Relaxed structures from a DFT study of the Σ53 (6-41)[11-2] symmetric tilt grain boundary in diamond-cubic Si

They can include metastable forms and reference structures, such as a clean host or a free molecule. Learned potentials proposed many of the starting structures, and made any amorphous part.

One form of the boundary (Si160), relaxed in r2SCAN:
160
Lattice="6.6678 0 0 -2.2226 16.1808 0 0 0 30.0305" pbc="T T T"
Si -1.063 13.97 0.316
Si 1.157 14.747 0.488
Si 4.482 7.467 0.575
Si 3.369 0.914 0.796
Si 0.038 8.229 0.754
Si 5.582 1.69 0.98
Si 0.051 10.49 1.435
Si 5.608 3.968 1.607
Si 2.281 11.249 1.568
Si 1.163 4.74 1.751
Si 2.261 13.519 2.19
Si 1.15 6.997 2.4
Si 4.497 14.258 2.37
Si 0.045 0.418 2.596
Si 3.359 7.782 2.659
Si 2.24 1.23 2.82
Si 3.385 10.073 3.294
Si 2.288 3.524 3.406
Si -1.048 10.793 3.525
Si 4.497 4.284 3.666
Si -1.085 13.066 4.145
Si 4.46 6.55 4.341
Si 1.15 13.834 4.265
Si 0.035 7.311 4.439
Si 3.346 0 4.474
Si 5.577 0.733 4.575
Si 5.689 2.99 5.219
Si 0.126 9.548 5.169
Si 1.166 3.871 5.432
Si 2.303 10.417 5.393
Si 1.045 6.093 6.15
Si 2.194 12.698 6.11
Si 4.452 13.376 6.25
Si 4.391 15.717 6.281
Si 2.108 0.36 6.407
Si 3.252 6.809 6.389
Si 2.316 2.593 6.962
Si 3.433 9.087 6.973
Si 4.684 2.613 7.259
Si -0.846 9.125 7.271
Si 5.382 0.478 8.001
Si -0.148 6.926 8.029
Si 1.103 13.338 8.22
Si 1.059 15.671 8.188
Si 4.352 6.084 8.347
Si -1.186 12.759 8.371
Si 4.353 3.907 9.126
Si -1.188 10.506 9.131
Si 2.198 3.016 9.258
Si 3.321 9.592 9.313
Si 2.193 0.75 9.857
Si 6.604 0.105 9.952
Si 3.307 7.358 10.01
Si 1.044 6.649 10.09
Si 4.411 13.929 10.171
Si 2.198 13.097 10.33
Si 1.024 4.363 10.764
Si 2.165 10.832 10.954
Si 5.533 3.567 11.086
Si -0.052 10.131 11.175
Si 5.504 1.28 11.646
Si -0.06 7.841 11.8
Si 3.308 0.46 11.852
Si 4.402 7.044 12.057
Si 1.094 14.303 12.088
Si -1.151 13.589 12.249
Si 4.389 4.792 12.712
Si 2.168 4.025 12.82
Si -1.164 11.314 12.877
Si 3.288 10.528 13.028
Si 2.171 1.742 13.46
Si -0.039 0.962 13.664
Si 3.291 8.269 13.708
Si 1.062 7.52 13.879
Si 4.413 14.8 13.961
Si 2.196 14.017 14.143
Si 1.056 5.242 14.509
Si 2.175 11.74 14.717
Si 5.503 4.487 14.755
Si -0.049 10.992 14.945
Si 5.508 2.211 15.331
Si 3.288 1.434 15.503
Si -0.037 8.714 15.59
Si 4.407 7.952 15.769
Si 1.077 15.266 15.811
Si -1.137 14.491 15.995
Si 4.394 5.691 16.451
Si 2.164 4.932 16.584
Si -1.163 12.212 16.623
Si 3.283 11.44 16.766
Si 2.184 2.661 17.206
Si -0.051 1.923 17.385
Si 3.295 9.183 17.415
Si 4.4 15.763 17.611
Si 1.086 8.398 17.674
Si 2.205 14.951 17.836
Si 1.06 6.107 18.309
Si 2.158 12.657 18.421
Si 5.494 5.388 18.54
Si -0.052 11.897 18.681
Si 5.53 3.115 19.16
Si 3.295 2.347 19.281
Si -0.015 9.63 19.356
Si 3.322 0 19.489
Si 4.41 8.87 19.454
Si -1.132 15.447 19.59
Si 4.32 6.632 20.184
Si -1.244 13.191 20.235
Si 2.142 5.764 20.409
Si 3.279 12.31 20.447
Si 2.251 3.482 21.125
Si 3.401 10.088 21.165
Si 0.054 0.464 21.296
Si -0.007 2.805 21.265
Si 1.193 9.372 21.404
Si 2.337 15.82 21.422
Si 1.012 7.094 21.989
Si 2.129 13.587 21.978
Si 5.291 7.056 22.286
Si -0.239 13.568 22.274
Si 4.594 9.255 23.045
Si -0.937 15.703 23.016
Si 3.386 0.51 23.203
Si 3.343 2.842 23.235
Si 5.631 3.422 23.387
Si 0.094 10.097 23.363
Si 5.634 5.674 24.146
Si 0.092 12.274 24.142
Si 1.124 6.589 24.329
Si 2.247 13.165 24.274
Si 2.252 15.431 24.872
Si 1.139 8.823 25.025
Si -2.159 16.076 24.968
Si 3.402 9.531 25.105
Si 0.034 2.252 25.187
Si 2.248 3.084 25.345
Si 3.421 11.818 25.78
Si 2.281 5.348 25.969
Si -1.088 12.613 26.102
Si 4.497 6.049 26.19
Si -1.058 14.901 26.661
Si 4.505 8.34 26.816
Si 1.137 15.72 26.867
Si 3.351 1.877 27.103
Si 0.043 9.137 27.072
Si 5.597 2.591 27.265
Si 0.057 11.389 27.727
Si 2.278 12.156 27.836
Si 5.61 4.867 27.892
Si 1.158 5.653 28.044
Si 2.274 14.438 28.476
Si 1.154 7.912 28.724
Si 4.484 15.219 28.679
Si 3.383 8.661 28.894
Si 0.032 1.381 28.976
Si 2.25 2.164 29.158
Si 3.389 10.939 29.525
Si 2.27 4.44 29.733
Si -1.058 11.694 29.771
Si 4.495 5.189 29.96

One form of the boundary (Si160), relaxed in r2SCAN:
160
Lattice="6.6678 0 0 -2.2226 16.1808 0 0 0 30.0458" pbc="T T T"
Si -1.11 13.745 0.247
Si 4.449 7.222 0.351
Si 1.111 14.509 0.491
Si -0.024 8.044 0.6
Si 3.325 0.685 0.774
Si 5.55 1.448 0.878
Si -0.018 10.304 1.305
Si 5.573 3.734 1.428
Si 2.195 11.013 1.541
Si 1.097 4.563 1.672
Si 2.21 13.28 2.226
Si 1.085 6.857 2.281
Si 4.447 14.056 2.314
Si 3.355 7.513 2.4
Si 0 0.211 2.527
Si 2.194 0.996 2.797
Si 3.367 9.735 3.156
Si 2.213 3.313 3.309
Si 4.439 3.999 3.45
Si -1.147 10.686 3.357
Si 4.423 6.222 4.045
Si -1.15 12.923 4.128
Si -0.126 7.178 4.296
Si 1.123 13.591 4.349
Si 5.559 0.598 4.511
Si 1.11 15.992 4.487
Si 5.669 2.876 5.073
Si -0.862 9.26 5.186
Si 1.123 3.83 5.318
Si 3.436 9.117 5.478
Si 1.043 6.082 5.99
Si 3.268 6.814 6
Si 4.441 13.363 6.263
Si 4.393 15.708 6.267
Si 2.108 0.37 6.389
Si 2.179 12.676 6.399
Si 2.294 2.631 6.882
Si 4.665 2.714 7.134
Si 2.268 10.364 7.071
Si 0.124 9.394 7.307
Si 5.415 0.616 7.945
Si 0.027 7.061 7.903
Si 4.412 6.422 8.073
Si 1.081 15.876 8.233
Si 1.115 13.586 8.33
Si -1.131 12.896 8.362
Si 4.419 4.197 8.894
Si -1.089 10.61 8.96
Si 2.277 3.244 9.149
Si 3.337 9.928 9.168
Si 2.245 1.006 9.848
Si 3.313 7.629 9.764
Si -0.01 0.317 9.889
Si 1.115 6.784 9.985
Si 4.455 14.133 10.12
Si 2.247 13.331 10.382
Si 1.089 4.532 10.7
Si 5.557 3.8 10.904
Si 2.253 11.058 10.928
Si 0.015 10.314 11.048
Si 5.538 1.524 11.552
Si 0.003 8.024 11.654
Si 3.356 0.697 11.842
Si 4.436 7.289 11.845
Si 1.134 14.544 12.096
Si -1.107 13.816 12.184
Si 4.437 5.029 12.552
Si -1.106 11.527 12.738
Si 2.229 4.237 12.768
Si 3.354 10.738 12.98
Si 2.226 1.974 13.456
Si 0 1.211 13.579
Si 3.344 8.458 13.565
Si 1.114 7.711 13.734
Si 4.449 15.049 13.874
Si 2.248 14.249 14.133
Si 1.119 5.458 14.464
Si 5.56 4.698 14.618
Si 2.239 11.953 14.656
Si 0.002 11.231 14.787
Si 5.555 2.436 15.27
Si -0.004 8.958 15.374
Si 3.334 1.672 15.514
Si 4.469 8.136 15.623
Si 1.12 15.496 15.797
Si -1.105 14.733 15.901
Si 4.463 5.876 16.328
Si -1.128 12.447 16.451
Si 2.25 5.168 16.564
Si 3.349 11.617 16.695
Si 2.235 2.901 17.249
Si -0.002 2.125 17.337
Si 3.36 9.324 17.304
Si 1.09 8.667 17.423
Si 4.445 15.97 17.549
Si 2.251 15.185 17.82
Si 1.078 6.446 18.179
Si 2.232 12.867 18.332
Si 5.592 5.495 18.38
Si 0.006 12.181 18.473
Si 0.022 9.959 19.068
Si 5.595 3.258 19.151
Si 4.572 9.003 19.319
Si 3.322 2.59 19.372
Si 3.335 0.189 19.51
Si -1.114 15.583 19.534
Si -1.224 13.304 20.096
Si 5.307 6.921 20.209
Si 3.322 12.351 20.341
Si 1.009 7.064 20.501
Si 1.177 9.367 21.023
Si 3.402 10.098 21.012
Si 0.053 0.473 21.29
Si 0.004 2.818 21.286
Si 2.266 3.505 21.422
Si 2.337 15.811 21.412
Si 2.152 13.55 21.904
Si 2.177 5.817 22.094
Si -0.219 13.467 22.157
Si 4.321 6.787 22.33
Si 4.418 9.12 22.925
Si -0.969 15.565 22.968
Si 0.033 9.759 23.096
Si 3.364 0.305 23.256
Si 3.33 2.594 23.353
Si 5.576 3.285 23.385
Si 0.026 11.984 23.917
Si 5.534 5.571 23.983
Si 1.108 6.252 24.19
Si 2.168 12.936 24.172
Si 1.132 8.552 24.786
Si 2.2 15.174 24.871
Si 4.455 15.863 24.912
Si 3.33 9.397 25.008
Si -0.01 2.048 25.143
Si 2.198 2.85 25.404
Si 3.357 11.648 25.723
Si -1.111 12.38 25.927
Si 2.192 5.123 25.951
Si 4.43 5.867 26.07
Si -1.093 14.657 26.575
Si 4.443 8.157 26.677
Si 0.009 8.892 26.868
Si 1.089 15.484 26.864
Si 3.311 1.637 27.119
Si 5.552 2.365 27.207
Si 0.008 11.152 27.575
Si 5.551 4.654 27.76
Si 2.216 11.944 27.791
Si 1.091 5.442 28.003
Si 2.219 14.206 28.479
Si 1.102 7.723 28.588
Si 4.445 14.97 28.602
Si 3.331 8.47 28.757
Si -0.003 1.132 28.897
Si 2.198 1.932 29.156
Si 3.326 10.723 29.487
Si -1.114 11.482 29.641
Si 2.206 4.228 29.679
Si 4.443 4.95 29.81

One form of the boundary (Si160), relaxed in r2SCAN:
160
Lattice="6.6678 0 0 -2.2226 16.1808 0 0 0 30.0498" pbc="T T T"
Si 0.047 10.713 0.365
Si 5.612 4.214 0.56
Si 2.264 11.484 0.574
Si 1.161 4.998 0.781
Si 2.263 13.767 1.116
Si 4.495 14.52 1.23
Si 0.054 0.677 1.479
Si 1.132 7.255 1.501
Si 3.366 7.99 1.687
Si 2.239 1.493 1.772
Si 3.372 10.283 2.281
Si 2.283 3.771 2.436
Si -1.063 11.035 2.417
Si 4.509 4.506 2.649
Si -1.075 13.316 2.959
Si 1.154 14.067 3.169
Si 3.363 0.231 3.388
Si 4.476 6.758 3.365
Si 5.591 0.996 3.461
Si 0.009 7.589 3.588
Si 5.715 3.221 4.216
Si 0.021 9.902 4.176
Si 2.262 10.595 4.367
Si 1.198 4.126 4.499
Si 2.218 12.88 4.967
Si 4.451 13.619 5.011
Si 4.393 15.921 5.113
Si 2.121 0.49 5.326
Si 1.105 6.377 5.287
Si 3.374 7.054 5.448
Si 2.316 2.701 5.951
Si 3.459 9.389 6.029
Si 4.69 2.674 6.219
Si -1.072 10.37 6.258
Si 5.381 0.501 6.902
Si -1.167 12.689 6.932
Si 1.105 13.334 7.07
Si 1.066 15.666 7.063
Si -0.07 6.819 7.342
Si 4.362 6.118 7.389
Si 0.091 9.13 7.851
Si 4.356 3.892 8.121
Si 2.454 9.292 8.147
Si 2.234 2.901 8.272
Si 2.199 0.615 8.788
Si 4.394 16.079 8.807
Si 4.421 13.654 8.954
Si 3.183 7.224 9.06
Si 2.166 12.939 9.207
Si 1.067 6.253 9.305
Si 1.028 4.028 9.888
Si 2.164 10.708 9.981
Si 5.503 3.342 10.059
Si 0.004 9.764 10.17
Si 5.489 1.026 10.54
Si 3.294 0.235 10.785
Si -0.007 7.549 10.941
Si 1.082 14.083 11.008
Si 4.391 6.891 11.07
Si -1.161 13.326 11.085
Si 4.379 4.598 11.675
Si -1.177 11.052 11.775
Si 2.196 3.757 11.893
Si 3.285 10.33 12.034
Si 2.181 1.471 12.44
Si -0.044 0.709 12.557
Si 3.283 8.075 12.752
Si 4.412 14.535 12.834
Si 1.085 7.259 12.987
Si 2.19 13.773 13.077
Si 1.069 4.984 13.553
Si 5.502 4.258 13.705
Si 2.177 11.512 13.734
Si -0.052 10.756 13.883
Si 5.499 1.958 14.221
Si 3.296 1.16 14.467
Si -0.033 8.505 14.629
Si 4.409 7.752 14.81
Si 1.078 14.996 14.767
Si -1.147 14.228 14.891
Si 4.399 5.468 15.39
Si 2.181 4.697 15.599
Si -1.167 11.967 15.585
Si 3.285 11.183 15.805
Si 2.182 2.414 16.141
Si -0.05 1.661 16.255
Si 3.313 8.926 16.526
Si 4.391 15.504 16.503
Si 1.08 8.19 16.712
Si 2.206 14.688 16.796
Si 1.074 5.897 17.306
Si 5.508 5.146 17.442
Si 2.162 12.41 17.461
Si -0.064 11.675 17.674
Si 5.521 2.865 17.984
Si 3.291 2.113 18.194
Si -0.031 9.422 18.39
Si 1.083 15.95 18.413
Si -1.146 15.185 18.486
Si 4.437 8.592 18.613
Si 4.424 6.279 19.201
Si -1.27 12.96 19.241
Si 2.184 5.586 19.392
Si 3.248 12.055 19.524
Si -0.006 2.562 20.036
Si 2.227 3.301 19.992
Si 0.053 0.26 20.138
Si 3.34 9.803 20.312
Si 2.324 15.691 20.351
Si 1.072 9.127 20.473
Si 2.129 13.48 20.976
Si 0.986 6.792 21.054
Si -0.244 13.506 21.244
Si 5.517 5.811 21.283
Si -0.936 15.68 21.927
Si 5.612 3.492 21.956
Si 3.379 0.514 22.088
Si 3.34 2.847 22.095
Si 4.515 9.362 22.367
Si 0.084 10.063 22.414
Si 4.354 7.051 22.876
Si 0.089 12.289 23.146
Si 1.991 6.889 23.172
Si 2.211 13.279 23.297
Si 0.051 0.102 23.832
Si 2.246 15.566 23.813
Si 0.024 2.527 23.979
Si 1.263 8.956 24.085
Si 2.279 3.242 24.232
Si 3.378 9.928 24.33
Si 3.417 12.152 24.913
Si 2.281 5.472 25.006
Si -1.058 12.839 25.084
Si 4.441 6.417 25.195
Si -1.044 15.155 25.565
Si 1.152 15.946 25.81
Si 3.363 2.098 26.033
Si 4.453 8.632 25.966
Si 5.606 2.855 26.11
Si 0.054 9.29 26.095
Si 0.066 11.583 26.7
Si 5.622 5.128 26.799
Si 2.249 12.424 26.918
Si 1.16 5.851 27.058
Si 2.264 14.71 27.465
Si 4.489 15.472 27.582
Si 1.162 8.106 27.777
Si 0.033 1.646 27.859
Si 3.361 8.922 28.012
Si 2.256 2.408 28.101
Si 3.376 11.196 28.578
Si -1.057 11.923 28.73
Si 2.269 4.669 28.759
Si 4.497 5.425 28.908
Si -1.053 14.222 29.246
Si 1.149 15.021 29.492
Si 4.478 7.676 29.654
Si 3.367 1.184 29.792
Si 0.036 8.429 29.835
Si 5.592 1.953 29.915

The cleaved cell (Si160), relaxed in r2SCAN:
160
Lattice="6.6678 0 0 -2.2226 16.1808 0 0 0 43.0305" pbc="T T F"
Si 5.18 6.273 6.527
Si 2.163 3.252 6.711
Si -1.338 11.224 7.209
Si 4.238 4.298 7.251
Si -2.142 16.018 7.5
Si 3.325 7.337 7.709
Si 3.647 9.729 7.746
Si 1.939 1.202 7.883
Si 0.829 6.568 7.911
Si 4.559 13.509 8.089
Si 1.143 4.322 8.581
Si 5.659 3.428 8.839
Si 2.463 13.037 8.849
Si 2.012 10.794 8.968
Si -0.245 10.151 9.083
Si 5.694 1.102 9.27
Si 3.425 0.486 9.523
Si -0.117 7.842 9.662
Si 4.334 7.027 9.86
Si 1.029 14.392 10.043
Si -1.169 13.541 10.265
Si 4.442 4.729 10.471
Si 2.206 4.011 10.656
Si -1.173 11.283 10.9
Si 3.271 10.525 11.016
Si 2.234 1.717 11.219
Si 0.011 0.939 11.409
Si 3.278 8.229 11.586
Si 1.03 7.526 11.74
Si 4.403 14.816 11.885
Si 2.186 14.046 12.085
Si 1.081 5.236 12.346
Si 5.525 4.482 12.559
Si 2.145 11.757 12.663
Si -0.052 10.962 12.93
Si 5.545 2.195 13.105
Si 3.32 1.423 13.307
Si -0.037 8.676 13.503
Si 4.401 7.933 13.648
Si 1.063 15.283 13.735
Si -1.142 14.492 13.913
Si 4.41 5.665 14.288
Si 2.172 4.932 14.432
Si -1.174 12.216 14.557
Si 3.277 11.441 14.689
Si 2.2 2.655 15.02
Si -0.041 1.923 15.196
Si 3.292 9.168 15.296
Si 4.393 15.775 15.502
Si 1.09 8.375 15.574
Si 2.207 14.953 15.742
Si 1.076 6.085 16.186
Si 2.15 12.659 16.333
Si 5.502 5.378 16.392
Si -0.055 11.893 16.6
Si 5.542 3.105 17
Si 3.301 2.346 17.119
Si -0.014 9.617 17.246
Si 4.412 8.86 17.332
Si 3.315 0.008 17.375
Si -1.135 15.454 17.476
Si 4.33 6.618 18.051
Si -1.252 13.198 18.129
Si 2.152 5.751 18.286
Si 3.277 12.306 18.348
Si 2.259 3.472 18.988
Si 3.401 10.077 19.043
Si -0.004 2.805 19.127
Si 0.052 0.468 19.178
Si 1.197 9.354 19.289
Si 2.336 15.828 19.302
Si 1.022 7.075 19.874
Si 2.124 13.597 19.859
Si 5.3 7.041 20.162
Si -0.24 13.579 20.157
Si 4.599 9.243 20.914
Si -0.939 15.711 20.898
Si 3.384 0.513 21.083
Si 3.344 2.841 21.119
Si 0.095 10.091 21.239
Si 5.635 3.417 21.268
Si 5.635 5.666 22.033
Si 0.091 12.273 22.01
Si 2.242 13.171 22.149
Si 1.127 6.578 22.221
Si 2.25 15.436 22.749
Si -2.163 16.081 22.843
Si 1.146 8.818 22.899
Si 3.407 9.527 22.969
Si 0.032 2.249 23.086
Si 2.249 3.077 23.243
Si 3.421 11.819 23.638
Si 2.281 5.337 23.871
Si -1.094 12.62 23.959
Si 4.501 6.035 24.086
Si -1.061 14.907 24.527
Si 4.515 8.335 24.672
Si 1.131 15.728 24.736
Si 0.05 9.133 24.942
Si 3.344 1.873 25.022
Si 5.596 2.578 25.18
Si 0.056 11.395 25.57
Si 2.271 12.166 25.684
Si 5.61 4.848 25.799
Si 1.162 5.631 25.954
Si 2.27 14.451 26.334
Si 4.477 15.23 26.538
Si 1.172 7.901 26.587
Si 3.397 8.661 26.739
Si 0.019 1.375 26.92
Si 2.245 2.148 27.096
Si 3.388 10.947 27.359
Si -1.068 11.713 27.597
Si 2.268 4.419 27.664
Si 4.501 5.155 27.877
Si -1.065 13.992 28.188
Si 4.51 7.447 28.424
Si 1.147 14.772 28.37
Si 0.059 8.214 28.64
Si 3.345 0.92 28.807
Si 5.572 1.676 28.983
Si 0.053 10.495 29.254
Si 2.271 11.257 29.42
Si 5.595 3.949 29.602
Si 1.16 4.707 29.727
Si 2.27 13.543 30.03
Si 4.491 14.284 30.23
Si 1.196 6.977 30.279
Si 3.408 7.759 30.481
Si 0.018 0.418 30.641
Si 2.217 1.232 30.873
Si 3.377 10.04 31.101
Si -1.074 10.812 31.293
Si 2.254 3.532 31.461
Si 4.494 4.244 31.694
Si -1.065 13.084 31.941
Si 1.156 13.87 32.088
Si 4.501 6.548 32.189
Si 0.106 7.294 32.334
Si 3.299 0.011 32.571
Si 5.56 0.725 32.685
Si 0.07 9.571 32.917
Si 2.27 10.323 33.16
Si 5.623 2.994 33.382
Si 1.13 3.931 33.539
Si 2.328 12.593 33.738
Si 4.553 13.286 34.057
Si 1.197 6.231 34.193
Si 3.493 7.138 34.242
Si 4.389 15.622 34.4
Si 2.108 0.26 34.661
Si 2.542 2.517 34.77
Si -1.112 9.781 34.937
Si 3.27 9.299 35.03
Si -0.82 7.407 35.098
Si 0.848 13.253 35.382
Si 4.672 2.652 35.53
Si 4.857 0.292 35.649
Si -1.04 12.029 35.831
Si 0.851 15.314 36.504

The cleaved cell (Si160), relaxed in r2SCAN:
160
Lattice="6.6678 0 0 -2.2226 16.1808 0 0 0 43.0305" pbc="T T F"
Si -0.372 12.816 6.73
Si 4.185 4.73 6.898
Si 3.428 9.505 6.957
Si 2.394 0.855 7.187
Si 2.547 3.222 7.501
Si -1.334 10.82 7.451
Si 3.458 7.032 7.72
Si 4.433 13.885 7.937
Si 0.317 0.09 7.965
Si 1.991 13.024 8.116
Si 1.381 6.548 8.533
Si 5.32 3.67 8.738
Si 0.9 4.321 8.65
Si 2.35 10.74 8.746
Si 0.106 10.07 9.094
Si 5.435 1.337 9.225
Si 3.249 0.443 9.386
Si -0.076 7.845 9.756
Si 4.376 7.008 9.917
Si 1.067 14.308 9.892
Si -1.197 13.621 10.095
Si 4.375 4.769 10.569
Si 2.157 3.997 10.689
Si -1.118 11.327 10.72
Si 3.329 10.546 10.876
Si 2.187 1.675 11.147
Si -0.071 0.997 11.321
Si 3.292 8.283 11.548
Si 1.081 7.503 11.802
Si 4.378 14.849 11.771
Si 2.161 14.066 11.956
Si 1.049 5.219 12.382
Si 2.188 11.777 12.537
Si 5.493 4.479 12.601
Si -0.027 11.017 12.795
Si 5.499 2.191 13.081
Si 3.273 1.42 13.245
Si -0.041 8.737 13.463
Si 4.408 7.956 13.608
Si 1.058 15.276 13.643
Si -1.163 14.528 13.81
Si 4.387 5.695 14.288
Si 2.164 4.926 14.437
Si -1.167 12.245 14.447
Si 3.283 11.467 14.589
Si 2.181 2.643 14.984
Si -0.061 1.914 15.156
Si 3.291 9.205 15.24
Si 4.385 15.77 15.442
Si 1.089 8.412 15.529
Si 2.191 14.963 15.663
Si 1.055 6.116 16.15
Si 2.155 12.671 16.251
Si 5.487 5.397 16.372
Si -0.057 11.918 16.507
Si 5.523 3.114 16.949
Si 3.287 2.343 17.075
Si -0.023 9.65 17.193
Si 3.313 0.005 17.316
Si 4.405 8.884 17.279
Si -1.14 15.458 17.414
Si 4.312 6.645 18.011
Si -1.25 13.205 18.063
Si 2.137 5.773 18.244
Si 3.274 12.322 18.276
Si 2.244 3.485 18.931
Si 3.393 10.1 18.991
Si 0.045 0.473 19.115
Si -0.017 2.81 19.068
Si 1.187 9.383 19.238
Si 2.331 15.83 19.244
Si 1.006 7.102 19.824
Si 2.122 13.599 19.805
Si 5.285 7.069 20.113
Si -0.243 13.582 20.1
Si -0.943 15.718 20.834
Si 4.587 9.268 20.868
Si 3.378 0.524 21.02
Si 3.332 2.854 21.055
Si 5.622 3.433 21.201
Si 0.085 10.109 21.193
Si 5.619 5.683 21.971
Si 0.084 12.287 21.967
Si 2.238 13.178 22.101
Si 1.108 6.599 22.168
Si 2.247 15.449 22.684
Si -2.166 16.092 22.779
Si 1.131 8.835 22.856
Si 3.393 9.543 22.925
Si 0.023 2.264 23.012
Si 2.237 3.096 23.175
Si 3.412 11.828 23.604
Si 2.265 5.357 23.81
Si -1.098 12.625 23.924
Si 4.483 6.058 24.017
Si -1.062 14.916 24.462
Si 4.497 8.351 24.632
Si 1.13 15.738 24.672
Si 3.339 1.889 24.941
Si 0.033 9.15 24.899
Si 5.586 2.599 25.099
Si 0.045 11.403 25.551
Si 5.591 4.872 25.72
Si 2.268 12.164 25.658
Si 1.138 5.66 25.891
Si 2.273 14.456 26.265
Si 4.48 15.234 26.471
Si 1.148 7.925 26.553
Si 3.378 8.676 26.705
Si 0.019 1.384 26.818
Si 2.237 2.166 27.008
Si 3.378 10.95 27.354
Si 2.249 4.441 27.587
Si -1.072 11.714 27.593
Si 4.474 5.193 27.788
Si -1.061 14.002 28.131
Si 1.159 14.759 28.296
Si 4.48 7.475 28.404
Si 0.026 8.251 28.611
Si 3.357 0.909 28.679
Si 5.573 1.679 28.867
Si 0.035 10.519 29.295
Si 2.274 11.256 29.434
Si 5.574 3.954 29.462
Si 1.122 4.733 29.642
Si 2.281 13.551 29.98
Si 1.162 7.008 30.237
Si 4.511 14.293 30.177
Si 0.017 0.433 30.527
Si 3.369 7.791 30.476
Si 2.227 1.201 30.724
Si 3.369 10.063 31.165
Si 2.246 3.486 31.302
Si -1.08 10.847 31.378
Si 4.457 4.274 31.515
Si -1.07 13.156 31.951
Si 4.467 6.536 32.134
Si 1.217 13.805 32.056
Si 0.036 7.315 32.287
Si 1.113 16.15 32.395
Si 5.55 0.737 32.543
Si 0.117 9.597 32.995
Si 5.531 2.985 33.152
Si 1.057 3.852 33.346
Si 2.34 10.367 33.294
Si 1.212 6.094 33.942
Si 2.282 12.708 33.906
Si 4.671 13.52 34.126
Si 3.462 6.746 34.261
Si 2.06 0.335 34.406
Si 4.264 15.841 34.38
Si 2.52 2.548 34.542
Si 5.449 8.826 34.748
Si 3.221 8.995 35.047
Si 4.625 2.912 35.357
Si -0.5 6.669 35.36
Si 0.469 13.14 35.535
Si 1.393 15.294 35.58
Si 4.456 5.309 35.914
Si 5.334 0.583 36.301
